Relaxed structures from a DFT study of phenol adsorbed on Si(100)-(2×1), with one OH and one H on each dimer, and every OH on the same side of the row

They can include metastable forms and reference structures, such as a clean host or a free molecule. Learned potentials proposed many of the starting structures, and made any amorphous part.

A slab (C6H30O5Si56), relaxed in r2SCAN+rVV10 with the first 32 atoms held:
97
Lattice="10.8715 0 0 0 10.8715 0 0 0 32" pbc="T T F"
H 0.806 0.806 5.006
H 6.239 0.804 5
H 1.912 1.912 5.006
H 7.35 1.914 5
H 3.524 3.524 5.006
H 8.957 3.522 5
H 4.63 4.63 5.006
H 10.068 4.632 5
H 0.804 6.239 5
H 6.242 6.242 5.006
H 7.348 7.348 5.006
H 1.914 7.35 5
H 3.522 8.957 5
H 8.959 8.959 5.006
H 4.632 10.068 5
H 10.066 10.066 5.006
Si 0 0 5.928
Si 5.436 0 5.928
Si 2.718 2.718 5.928
Si 8.154 2.718 5.928
Si 0 5.436 5.928
Si 5.436 5.436 5.928
Si 2.718 8.154 5.928
Si 8.154 8.154 5.928
Si 4.077 1.359 7.287
Si 9.513 1.359 7.287
Si 1.359 4.077 7.287
Si 6.795 4.077 7.287
Si 4.077 6.795 7.287
Si 9.513 6.795 7.287
Si 1.359 9.513 7.287
Si 6.795 9.513 7.287
Si 8.129 0.021 8.643
Si 5.451 2.692 8.646
Si 10.849 2.745 8.642
Si 8.18 5.421 8.644
Si 2.695 5.456 8.644
Si 0.018 8.124 8.643
Si 5.416 8.178 8.644
Si 2.745 10.857 8.643
Si 1.368 1.375 9.918
Si 4.065 4.068 9.928
Si 6.803 6.805 9.926
Si 9.501 9.499 9.918
Si 6.788 1.354 10.079
Si 9.517 4.085 10.08
Si 1.356 6.786 10.08
Si 4.086 9.521 10.078
Si 5.462 5.409 11.218
Si 0.025 10.847 11.194
Si 2.708 2.725 11.279
Si 8.149 8.158 11.275
Si 8.154 2.717 11.457
Si 0.006 5.431 11.499
Si 2.725 8.152 11.453
Si 5.442 10.868 11.499
Si 9.593 1.263 12.639
Si 4.009 1.428 12.743
Si 6.739 4.138 12.729
Si 4.16 6.709 12.664
Si 9.452 6.864 12.743
Si 1.304 9.58 12.699
Si 1.403 3.999 12.799
Si 6.856 9.444 12.789
Si 2.213 0.491 13.936
Si 4.941 3.225 13.948
Si 3.243 4.954 13.933
Si 5.918 7.597 13.948
Si 10.382 8.679 13.916
Si 8.684 10.4 13.943
Si 0.449 2.15 13.954
Si 7.667 5.924 13.953
H 2.566 0.101 15.335
H 10.784 8.36 15.312
H 5.304 2.876 15.355
H 8.018 5.55 15.355
O 8.315 0.035 15.482
O 10.676 2.368 15.46
O 2.855 5.499 15.486
O 5.282 7.846 15.477
H 8.878 0.754 15.798
H 3.463 6.175 15.815
H 0.248 3.016 16.049
H 5.869 8.252 16.123
H 1.578 4.859 16.526
O 0.876 4.333 16.97
H 0.813 6.99 16.95
C 10.79 6.515 17.334
C 10.715 5.128 17.385
H 9.769 8.357 17.718
C 9.71 7.276 17.768
H 9.533 3.419 17.907
C 9.572 4.501 17.875
C 8.505 5.271 18.311
C 8.565 6.661 18.259
H 7.732 7.258 18.608
H 7.617 4.78 18.69

A slab (C6H30O5Si56), relaxed in r2SCAN+rVV10 with the first 32 atoms held:
97
Lattice="10.8715 0 0 0 10.8715 0 0 0 32" pbc="T T F"
H 0.806 0.806 5.006
H 6.239 0.804 5
H 1.912 1.912 5.006
H 7.35 1.914 5
H 3.524 3.524 5.006
H 8.957 3.522 5
H 4.63 4.63 5.006
H 10.068 4.632 5
H 0.804 6.239 5
H 6.242 6.242 5.006
H 7.348 7.348 5.006
H 1.914 7.35 5
H 3.522 8.957 5
H 8.959 8.959 5.006
H 4.632 10.068 5
H 10.066 10.066 5.006
Si 0 0 5.928
Si 5.436 0 5.928
Si 2.718 2.718 5.928
Si 8.154 2.718 5.928
Si 0 5.436 5.928
Si 5.436 5.436 5.928
Si 2.718 8.154 5.928
Si 8.154 8.154 5.928
Si 4.077 1.359 7.287
Si 9.513 1.359 7.287
Si 1.359 4.077 7.287
Si 6.795 4.077 7.287
Si 4.077 6.795 7.287
Si 9.513 6.795 7.287
Si 1.359 9.513 7.287
Si 6.795 9.513 7.287
Si 8.13 0.021 8.643
Si 5.451 2.691 8.645
Si 10.85 2.744 8.643
Si 8.181 5.42 8.644
Si 2.696 5.455 8.644
Si 0.018 8.124 8.643
Si 5.416 8.177 8.644
Si 2.745 10.856 8.644
Si 1.369 1.373 9.92
Si 4.066 4.067 9.927
Si 6.804 6.804 9.924
Si 9.502 9.499 9.919
Si 6.789 1.353 10.079
Si 9.519 4.084 10.081
Si 1.355 6.786 10.08
Si 4.086 9.52 10.078
Si 5.466 5.407 11.215
Si 0.026 10.845 11.198
Si 2.708 2.725 11.28
Si 8.148 8.157 11.274
Si 8.157 2.715 11.457
Si 0.007 5.43 11.499
Si 2.724 8.152 11.453
Si 5.442 10.867 11.498
Si 9.594 1.261 12.642
Si 4.009 1.426 12.742
Si 6.742 4.137 12.729
Si 4.163 6.708 12.657
Si 9.451 6.864 12.741
Si 1.304 9.576 12.705
Si 1.406 3.999 12.8
Si 6.856 9.443 12.789
Si 2.214 0.49 13.938
Si 4.944 3.222 13.946
Si 3.251 4.954 13.929
Si 5.916 7.596 13.945
Si 10.381 8.673 13.922
Si 8.683 10.397 13.945
Si 0.451 2.151 13.955
Si 7.667 5.925 13.952
H 2.569 0.103 15.337
H 10.773 8.34 15.32
H 5.306 2.876 15.354
H 8.019 5.555 15.357
O 8.306 0.033 15.482
O 10.681 2.375 15.461
O 2.878 5.505 15.483
O 5.274 7.841 15.473
H 8.872 0.747 15.804
H 3.487 6.186 15.801
H 0.262 3.021 16.046
H 5.852 8.255 16.12
H 1.631 4.846 16.52
O 0.923 4.324 16.959
H 0.944 6.982 17.035
C 10.79 5.135 17.41
C 0.038 6.521 17.409
H 9.557 3.447 17.878
C 9.631 4.528 17.886
C 9.86 7.299 17.883
H 9.956 8.378 17.876
C 8.592 5.316 18.359
C 8.698 6.703 18.359
H 7.691 4.84 18.728
H 7.888 7.314 18.738

A slab (C6H30O5Si56), relaxed in r2SCAN+rVV10 with the first 32 atoms held:
97
Lattice="10.8715 0 0 0 10.8715 0 0 0 32" pbc="T T F"
H 0.806 0.806 5.006
H 6.239 0.804 5
H 1.912 1.912 5.006
H 7.35 1.914 5
H 3.524 3.524 5.006
H 8.957 3.522 5
H 4.63 4.63 5.006
H 10.068 4.632 5
H 0.804 6.239 5
H 6.242 6.242 5.006
H 7.348 7.348 5.006
H 1.914 7.35 5
H 3.522 8.957 5
H 8.959 8.959 5.006
H 4.632 10.068 5
H 10.066 10.066 5.006
Si 0 0 5.928
Si 5.436 0 5.928
Si 2.718 2.718 5.928
Si 8.154 2.718 5.928
Si 0 5.436 5.928
Si 5.436 5.436 5.928
Si 2.718 8.154 5.928
Si 8.154 8.154 5.928
Si 4.077 1.359 7.287
Si 9.513 1.359 7.287
Si 1.359 4.077 7.287
Si 6.795 4.077 7.287
Si 4.077 6.795 7.287
Si 9.513 6.795 7.287
Si 1.359 9.513 7.287
Si 6.795 9.513 7.287
Si 8.131 0.027 8.643
Si 5.462 2.703 8.644
Si 10.849 2.738 8.644
Si 8.171 5.408 8.643
Si 2.697 5.46 8.644
Si 0.027 8.139 8.644
Si 5.411 8.175 8.643
Si 2.733 10.846 8.646
Si 1.347 1.351 9.928
Si 4.086 4.088 9.924
Si 6.783 6.784 9.919
Si 9.522 9.529 9.919
Si 6.8 1.368 10.08
Si 9.509 4.07 10.079
Si 1.368 6.804 10.078
Si 4.071 9.508 10.08
Si 2.746 2.691 11.216
Si 8.179 8.13 11.198
Si 10.861 0.009 11.28
Si 5.429 5.442 11.274
Si 5.438 -0.001 11.457
Si 8.16 2.714 11.498
Si 0.005 5.436 11.453
Si 2.723 8.151 11.499
Si 6.876 9.418 12.643
Si 4.022 1.421 12.728
Si 1.444 3.993 12.658
Si 6.733 4.149 12.74
Si 9.457 6.863 12.703
Si 1.29 9.583 12.744
Si 9.559 1.284 12.8
Si 4.138 6.728 12.789
Si 2.225 0.508 13.947
Si 0.531 2.239 13.93
Si 4.948 3.209 13.949
Si 3.199 4.88 13.944
Si 7.663 5.959 13.918
Si 5.965 7.682 13.945
Si 10.364 8.648 13.94
Si 8.602 10.311 13.959
H 8.059 5.627 15.314
H 10.72 8.258 15.338
H 2.587 0.161 15.354
H 5.3 2.839 15.353
O 0.157 2.792 15.484
O 2.56 5.123 15.474
O 5.59 8.187 15.483
O 7.96 10.541 15.463
H 0.767 3.472 15.802
H 6.153 8.903 15.804
H 8.391 0.337 16.04
H 3.146 5.526 16.123
H 9.747 2.174 16.512
O 9.023 1.668 16.942
H 9.104 4.324 17.042
C 8.031 2.498 17.387
C 8.182 3.88 17.399
H 6.754 0.835 17.826
C 6.853 1.913 17.844
C 7.142 4.678 17.86
H 7.259 5.756 17.858
C 5.825 2.721 18.307
C 5.961 4.106 18.316
H 4.909 2.263 18.66
H 5.158 4.733 18.686

A slab (C6H30O5Si56), relaxed in r2SCAN+rVV10 with the first 32 atoms held:
97
Lattice="10.8715 0 0 0 10.8715 0 0 0 32" pbc="T T F"
H 0.806 0.806 5.006
H 6.239 0.804 5
H 1.912 1.912 5.006
H 7.35 1.914 5
H 3.524 3.524 5.006
H 8.957 3.522 5
H 4.63 4.63 5.006
H 10.068 4.632 5
H 0.804 6.239 5
H 6.242 6.242 5.006
H 7.348 7.348 5.006
H 1.914 7.35 5
H 3.522 8.957 5
H 8.959 8.959 5.006
H 4.632 10.068 5
H 10.066 10.066 5.006
Si 0 0 5.928
Si 5.436 0 5.928
Si 2.718 2.718 5.928
Si 8.154 2.718 5.928
Si 0 5.436 5.928
Si 5.436 5.436 5.928
Si 2.718 8.154 5.928
Si 8.154 8.154 5.928
Si 4.077 1.359 7.287
Si 9.513 1.359 7.287
Si 1.359 4.077 7.287
Si 6.795 4.077 7.287
Si 4.077 6.795 7.287
Si 9.513 6.795 7.287
Si 1.359 9.513 7.287
Si 6.795 9.513 7.287
Si 8.134 0.025 8.646
Si 5.469 2.7 8.641
Si 10.847 2.738 8.645
Si 8.17 5.405 8.642
Si 2.696 5.462 8.643
Si 0.025 8.145 8.645
Si 5.41 8.176 8.643
Si 2.73 10.844 8.645
Si 1.339 1.343 9.928
Si 4.093 4.089 9.912
Si 6.782 6.782 9.916
Si 9.523 9.53 9.931
Si 6.806 1.368 10.084
Si 9.503 4.065 10.081
Si 1.365 6.809 10.076
Si 4.069 9.509 10.079
Si 2.759 2.682 11.188
Si 8.181 8.12 11.199
Si 10.851 0.019 11.304
Si 5.427 5.443 11.271
Si 10.869 5.441 11.442
Si 8.162 2.71 11.514
Si 2.719 8.157 11.5
Si 5.442 10.869 11.454
Si 1.455 3.992 12.604
Si 6.882 9.415 12.636
Si 4.021 1.419 12.717
Si 6.727 4.152 12.74
Si 9.45 6.852 12.715
Si 9.559 1.296 12.848
Si 4.14 6.737 12.785
Si 1.286 9.585 12.755
Si 2.226 0.517 13.946
Si 0.557 2.278 13.929
Si 4.933 3.215 13.937
Si 3.183 4.886 13.913
Si 7.657 5.947 13.944
Si 5.967 7.686 13.949
Si 10.367 8.634 13.95
Si 8.601 10.291 13.974
H 2.622 0.173 15.346
H 5.272 2.849 15.346
H 8.039 5.585 15.343
H 10.72 8.218 15.338
O 2.49 5.115 15.425
O 0.283 2.944 15.452
O 5.579 8.214 15.473
O 7.859 10.443 15.452
H 0.878 3.684 15.651
H 6.16 8.92 15.789
H 3.027 5.545 16.096
H 8.384 10.664 16.238
H 10.017 2.526 16.723
H 0.739 0.89 16.789
C 0 0.316 17.333
O 9.349 2.188 17.354
H 1.196 9.42 17.408
C 9.661 0.919 17.695
C 0.254 9.872 17.696
C 8.719 0.186 18.424
C 10.189 9.137 18.415
H 7.786 0.664 18.698
H 10.39 8.11 18.688
C 8.99 9.74 18.777
H 8.252 9.179 19.339
